Relaxed structures: P63/mmc Ti3AlC2(0001) on P63mc AlN(0001)A

4 cells of Ti3AlC2(0001) on 4 of AlN(0001)A, with [2-1-10] along [11-20]; the film is strained by +1.1% and +1.1% in the plane and −0.6% along its normal. The learned potential PET-MAD placed the film on the substrate, for up to three pairs of terminations. DFT then relaxed up to 6 Å on each side of the interface, with the rest of the substrate held and the rest of the film rigid, and the same atoms of each slab alone.

The interface (44 Al, 16 C, 36 N and 24 Ti atoms), relaxed in r2SCAN+rVV10:
120
Lattice="6.2031 0 0 -3.1016 5.3721 0 0 0 53.76" pbc="T T F"
N 1.55 0.866 7.295
N -0.026 3.592 7.295
N 3.122 3.594 7.292
Al -1.552 4.475 7.742
Al 0.213 1.912 7.828
Al 2.885 1.915 7.827
Al 1.548 4.227 7.827
N -0.023 1.776 9.683
N 3.123 1.777 9.681
N -1.551 4.476 9.711
N 1.55 4.501 9.681
Al 1.55 0.866 10.257
Al 4.651 0.894 10.282
Al -0.026 3.595 10.257
Al 3.126 3.595 10.257
N 1.551 0.895 12.153
N 4.652 0.895 12.153
N 0 3.581 12.153
N 3.102 3.581 12.153
Al 0 1.791 12.742
Al 3.102 1.791 12.742
Al -1.551 4.477 12.742
Al 1.551 4.477 12.742
N 0 1.791 14.639
N 3.102 1.791 14.639
N -1.551 4.477 14.639
N 1.551 4.477 14.639
Al 1.551 0.895 15.228
Al 4.652 0.895 15.228
Al 0 3.581 15.228
Al 3.102 3.581 15.228
N 1.551 0.895 17.125
N 4.652 0.895 17.125
N 0 3.581 17.125
N 3.102 3.581 17.125
Al 0 1.791 17.714
Al 3.102 1.791 17.714
Al -1.551 4.477 17.714
Al 1.551 4.477 17.714
N 0 1.791 19.611
N 3.102 1.791 19.611
N -1.551 4.477 19.611
N 1.551 4.477 19.611
Al 1.551 0.895 20.2
Al 4.652 0.895 20.2
Al 0 3.581 20.2
Al 3.102 3.581 20.2
N 1.551 0.895 22.097
N 4.652 0.895 22.097
N 0 3.581 22.097
N 3.102 3.581 22.097
Al 0 1.791 22.686
Al 3.102 1.791 22.686
Al -1.551 4.477 22.686
Al 1.551 4.477 22.686
N 0 1.79 24.598
N 3.102 1.797 24.58
N -1.557 4.472 24.58
N 1.557 4.472 24.58
Al 1.564 0.887 25.159
Al 4.639 0.886 25.159
Al 0 3.596 25.159
Al 3.102 3.58 25.193
N 1.57 0.883 27.049
N 4.633 0.882 27.049
N 0 3.602 27.05
N 3.102 3.579 27.126
Al 0 1.789 27.515
Al 3.101 1.772 27.725
Al -1.536 4.484 27.726
Al 1.537 4.483 27.725
N -0.002 1.788 29.327
Ti 1.482 0.931 30.318
Ti 4.717 0.931 30.315
Ti -0.002 3.502 30.315
Ti 3.097 3.58 30.357
C -0.002 5.369 31.44
C 1.566 2.692 31.456
C 4.634 2.693 31.456
C 3.1 5.35 31.456
Ti 3.1 1.77 32.702
Ti -1.537 4.482 32.702
Ti 1.535 4.482 32.703
Ti -0.002 1.788 32.753
C 1.548 0.893 34.011
C 4.65 0.894 34.013
C -0.003 3.578 34.013
C 3.1 3.578 34.02
Ti 1.549 2.683 35.08
Ti 4.651 2.683 35.08
Ti -0.002 5.369 35.08
Ti 3.1 5.369 35.08
Al -0.002 1.787 37.355
Al 3.1 1.787 37.355
Al -1.553 4.473 37.355
Al 1.549 4.473 37.355
Ti 1.549 2.683 39.63
Ti 4.651 2.683 39.63
Ti -0.002 5.369 39.63
Ti 3.1 5.369 39.63
C 1.549 0.892 40.694
C 4.651 0.892 40.694
C -0.002 3.578 40.694
C 3.1 3.578 40.694
Ti -0.004 1.787 41.976
Ti 3.098 1.787 41.976
Ti -1.554 4.473 41.976
Ti 1.547 4.473 41.976
C 1.548 2.682 43.251
C 4.65 2.682 43.251
C -0.003 5.368 43.251
C 3.099 5.368 43.251
Ti 1.548 0.892 44.325
Ti 4.649 0.892 44.325
Ti -0.003 3.578 44.325
Ti 3.099 3.578 44.325
Al 0.003 1.786 46.555
Al 3.104 1.786 46.555
Al -1.548 4.472 46.555
Al 1.553 4.472 46.555

The strained slab of P63/mmc Ti3AlC2(0001) alone (8 Al, 16 C and 24 Ti atoms), relaxed in r2SCAN+rVV10:
48
Lattice="6.2031 0 0 -3.1016 5.3721 0 0 0 30.24" pbc="T T F"
Ti 1.546 0.888 7.046
Ti 4.647 0.888 7.046
Ti -0.005 3.574 7.046
Ti 3.096 3.574 7.046
C 1.547 2.678 8.042
C 4.649 2.678 8.042
C -0.004 5.364 8.041
C 3.098 5.364 8.041
Ti -0.003 1.782 9.371
Ti 3.098 1.782 9.371
Ti -1.554 4.468 9.371
Ti 1.548 4.468 9.371
C 1.547 0.887 10.643
C 4.649 0.887 10.643
C -0.004 3.573 10.643
C 3.098 3.573 10.643
Ti 1.548 2.677 11.703
Ti 4.649 2.677 11.703
Ti -0.003 5.363 11.703
Ti 3.099 5.363 11.703
Al -0.003 1.782 13.978
Al 3.099 1.782 13.978
Al -1.554 4.468 13.978
Al 1.548 4.468 13.978
Ti 1.548 2.677 16.253
Ti 4.649 2.677 16.253
Ti -0.003 5.363 16.253
Ti 3.099 5.363 16.253
C 1.548 0.887 17.317
C 4.649 0.887 17.317
C -0.003 3.573 17.317
C 3.099 3.573 17.317
Ti -0.005 1.782 18.599
Ti 3.097 1.782 18.599
Ti -1.555 4.468 18.599
Ti 1.546 4.468 18.599
C 1.547 2.676 19.874
C 4.649 2.676 19.874
C -0.004 5.362 19.874
C 3.098 5.362 19.874
Ti 1.547 0.886 20.949
Ti 4.648 0.886 20.949
Ti -0.004 3.572 20.949
Ti 3.097 3.572 20.949
Al 0.001 1.781 23.178
Al 3.103 1.781 23.178
Al -1.549 4.467 23.178
Al 1.552 4.467 23.178

The interface (44 Al, 16 C, 36 N and 24 Ti atoms), relaxed in r2SCAN+rVV10:
120
Lattice="6.2031 0 0 -3.1016 5.3721 0 0 0 53.76" pbc="T T F"
Al 4.652 2.684 7.329
N 4.652 1.018 8.17
N -0.111 3.517 8.173
N 3.21 3.516 8.173
N 1.548 0.893 8.415
Al 1.549 4.474 8.572
Al 0.085 1.739 8.931
Al 3.015 1.738 8.93
Al -1.552 4.575 8.93
N 1.549 4.475 10.588
N -0.009 1.795 10.794
N 3.11 1.794 10.794
N -1.552 4.465 10.794
Al 1.55 0.893 11.348
Al 4.651 0.88 11.33
Al 0.01 3.588 11.33
Al 3.088 3.586 11.328
N 1.551 0.895 13.224
N 4.652 0.895 13.224
N 0 3.581 13.224
N 3.102 3.581 13.224
Al 0 1.791 13.812
Al 3.102 1.791 13.812
Al -1.551 4.477 13.812
Al 1.551 4.477 13.812
N 0 1.791 15.71
N 3.102 1.791 15.71
N -1.551 4.477 15.71
N 1.551 4.477 15.71
Al 1.551 0.895 16.298
Al 4.652 0.895 16.298
Al 0 3.581 16.298
Al 3.102 3.581 16.298
N 1.551 0.895 18.196
N 4.652 0.895 18.196
N 0 3.581 18.196
N 3.102 3.581 18.196
Al 0 1.791 18.784
Al 3.102 1.791 18.784
Al -1.551 4.477 18.784
Al 1.551 4.477 18.784
N 0 1.791 20.682
N 3.102 1.791 20.682
N -1.551 4.477 20.682
N 1.551 4.477 20.682
Al 1.551 0.895 21.27
Al 4.652 0.895 21.27
Al 0 3.581 21.27
Al 3.102 3.581 21.27
N 1.551 0.895 23.168
N 4.652 0.895 23.168
N 0 3.581 23.168
N 3.102 3.581 23.168
Al 1.551 4.477 23.75
Al -0.01 1.796 23.755
Al 3.111 1.796 23.755
Al -1.551 4.466 23.755
N 1.551 4.477 25.632
N -0.013 1.798 25.661
N 3.114 1.798 25.661
N -1.551 4.462 25.661
Al 1.551 0.895 26.125
Al 4.653 0.855 26.285
Al 0.035 3.602 26.285
Al 3.067 3.602 26.284
N 1.551 0.895 28.015
N 4.652 0.906 28.165
N -0.009 3.576 28.165
N 3.111 3.576 28.165
Al 0.005 1.788 28.417
Al 3.097 1.788 28.416
Al -1.551 4.482 28.416
Ti 4.654 0.893 30.38
Ti 0.003 3.581 30.38
Ti 3.1 3.582 30.379
Ti 1.552 0.894 30.458
C -1.55 2.685 31.427
C 1.551 2.693 31.459
C 0.008 5.367 31.46
C 3.095 5.368 31.459
Ti 1.552 4.476 32.744
Ti -0.007 1.795 32.764
Ti 3.11 1.794 32.764
Ti -1.55 4.468 32.764
C 1.55 0.895 34.028
C 4.652 0.896 34.027
C -0.001 3.581 34.027
C 3.101 3.582 34.029
Ti 0 0 35.096
Ti 3.101 0 35.096
Ti -1.551 2.686 35.096
Ti 1.551 2.686 35.096
Al 0 1.79 37.37
Al 3.101 1.79 37.37
Al -1.551 4.476 37.37
Al 1.551 4.476 37.37
Ti 0 0 39.645
Ti 3.101 0 39.645
Ti -1.551 2.686 39.645
Ti 1.551 2.686 39.645
C 1.551 0.895 40.71
C 4.652 0.895 40.71
C 0 3.582 40.71
C 3.101 3.582 40.71
Ti -0.002 1.79 41.991
Ti 3.1 1.79 41.991
Ti -1.553 4.476 41.991
Ti 1.549 4.476 41.991
C 1.55 2.685 43.267
C 4.651 2.685 43.267
C -0.001 5.371 43.267
C 3.101 5.371 43.267
Ti 1.549 0.895 44.341
Ti 4.651 0.895 44.341
Ti -0.001 3.581 44.341
Ti 3.1 3.581 44.341
Al 0.004 1.789 46.57
Al 3.106 1.789 46.57
Al -1.547 4.475 46.57
Al 1.555 4.475 46.57

The interface (44 Al, 16 C, 36 N and 24 Ti atoms), relaxed in r2SCAN+rVV10:
120
Lattice="6.2031 0 0 -3.1016 5.3721 0 0 0 53.76" pbc="T T F"
N 1.55 0.866 7.388
N -0.026 3.592 7.387
N 3.122 3.594 7.385
Al -1.552 4.475 7.834
Al 0.213 1.912 7.921
Al 2.885 1.915 7.92
Al 1.548 4.227 7.92
N -0.023 1.776 9.775
N 3.123 1.777 9.774
N -1.551 4.476 9.803
N 1.55 4.501 9.774
Al 1.55 0.866 10.349
Al -0.026 3.595 10.349
Al 3.126 3.595 10.349
Al 4.651 0.894 10.375
N 1.551 0.895 12.246
N 4.652 0.895 12.246
N 0 3.581 12.246
N 3.102 3.581 12.246
Al 0 1.791 12.835
Al 3.102 1.791 12.835
Al -1.551 4.477 12.835
Al 1.551 4.477 12.835
N 0 1.791 14.732
N 3.102 1.791 14.732
N -1.551 4.477 14.732
N 1.551 4.477 14.732
Al 1.551 0.895 15.32
Al 4.652 0.895 15.32
Al 0 3.581 15.32
Al 3.102 3.581 15.32
N 1.551 0.895 17.218
N 4.652 0.895 17.218
N 0 3.581 17.218
N 3.102 3.581 17.218
Al 0 1.791 17.806
Al 3.102 1.791 17.806
Al -1.551 4.477 17.806
Al 1.551 4.477 17.806
N 0 1.791 19.704
N 3.102 1.791 19.704
N -1.551 4.477 19.704
N 1.551 4.477 19.704
Al 1.551 0.895 20.292
Al 4.652 0.895 20.292
Al 0 3.581 20.292
Al 3.102 3.581 20.292
N 1.551 0.895 22.19
N 4.652 0.895 22.19
N 0 3.581 22.19
N 3.102 3.581 22.19
Al 0 1.791 22.778
Al 3.102 1.791 22.778
Al -1.551 4.477 22.778
Al 1.551 4.477 22.778
N 0 1.791 24.676
N 3.101 1.789 24.681
N -1.55 4.478 24.681
N 1.549 4.478 24.681
Al 1.549 0.897 25.263
Al 4.654 0.897 25.262
Al 0 3.579 25.262
Al 3.101 3.581 25.26
N 1.543 0.9 27.168
N 4.66 0.901 27.167
N -0.001 3.573 27.167
N 3.1 3.582 27.163
Al 0 1.792 27.773
Al 3.101 1.773 27.781
Al -1.537 4.485 27.781
Al 1.535 4.487 27.779
N 0 1.794 29.671
Al 3.102 0.005 30.318
Al 1.592 2.714 30.333
Al 4.611 2.715 30.329
Al 3.103 5.327 30.333
Ti -0.002 1.796 32.557
Ti 3.099 1.794 32.571
Ti -1.55 4.484 32.572
Ti 1.549 4.482 32.571
C 1.545 0.903 33.645
C 4.659 0.903 33.644
C 0.001 3.579 33.644
C 3.102 3.586 33.638
Ti -0.001 0.006 34.916
Ti 3.102 0.004 34.915
Ti -1.55 2.69 34.916
Ti 1.549 2.691 34.916
C -0.001 1.796 36.207
C 3.101 1.796 36.207
C -1.552 4.482 36.207
C 1.55 4.482 36.207
Ti 1.55 0.9 37.272
Ti 4.652 0.9 37.272
Ti -0.001 3.587 37.272
Ti 3.101 3.587 37.272
Al 0 0.005 39.547
Al 3.101 0.005 39.547
Al -1.551 2.691 39.547
Al 1.55 2.691 39.547
Ti 1.55 0.9 41.822
Ti 4.652 0.9 41.822
Ti 0 3.586 41.822
Ti 3.101 3.586 41.822
C 0 1.796 42.882
C 3.101 1.796 42.882
C -1.551 4.482 42.882
C 1.551 4.482 42.882
Ti -0.002 0.004 44.144
Ti 3.099 0.004 44.144
Ti -1.553 2.69 44.144
Ti 1.548 2.69 44.144
C 1.55 0.9 45.472
C 4.652 0.9 45.472
C 0 3.586 45.472
C 3.101 3.586 45.472
Ti -0.002 1.796 46.456
Ti 3.1 1.796 46.456
Ti -1.553 4.482 46.456
Ti 1.549 4.482 46.456

The strained slab of P63/mmc Ti3AlC2(0001) alone (8 Al, 16 C and 24 Ti atoms), relaxed in r2SCAN+rVV10:
48
Lattice="6.2031 0 0 -3.1016 5.3721 0 0 0 30.24" pbc="T T F"
Al 0.005 0.003 7.065
Al 3.108 0.003 7.065
Al -1.546 2.69 7.065
Al 1.555 2.688 7.065
Ti 0 1.795 9.293
Ti 3.102 1.795 9.294
Ti -1.551 4.482 9.293
Ti 1.552 4.481 9.294
C 1.552 0.899 10.367
C 4.654 0.899 10.367
C 0.001 3.585 10.367
C 3.103 3.585 10.367
Ti 0.002 0.005 11.643
Ti 3.104 0.005 11.643
Ti -1.549 2.691 11.642
Ti 1.552 2.691 11.642
C 0.001 1.794 12.926
C 3.103 1.794 12.926
C -1.55 4.48 12.926
C 1.552 4.48 12.926
Ti 1.552 0.899 13.991
Ti 4.654 0.899 13.991
Ti 0.001 3.585 13.991
Ti 3.103 3.585 13.991
Al 0.002 0.004 16.266
Al 3.103 0.004 16.266
Al -1.549 2.69 16.266
Al 1.552 2.69 16.266
Ti 1.552 0.899 18.541
Ti 4.654 0.899 18.541
Ti 0.002 3.585 18.541
Ti 3.103 3.585 18.541
C 0.002 1.794 19.601
C 3.103 1.794 19.601
C -1.549 4.48 19.601
C 1.553 4.48 19.601
Ti 0 0.003 20.863
Ti 3.101 0.003 20.863
Ti -1.551 2.689 20.863
Ti 1.551 2.689 20.863
C 1.553 0.899 22.192
C 4.654 0.899 22.192
C 0.002 3.585 22.192
C 3.103 3.585 22.192
Ti 0 1.794 23.176
Ti 3.102 1.794 23.176
Ti -1.551 4.48 23.176
Ti 1.551 4.48 23.176
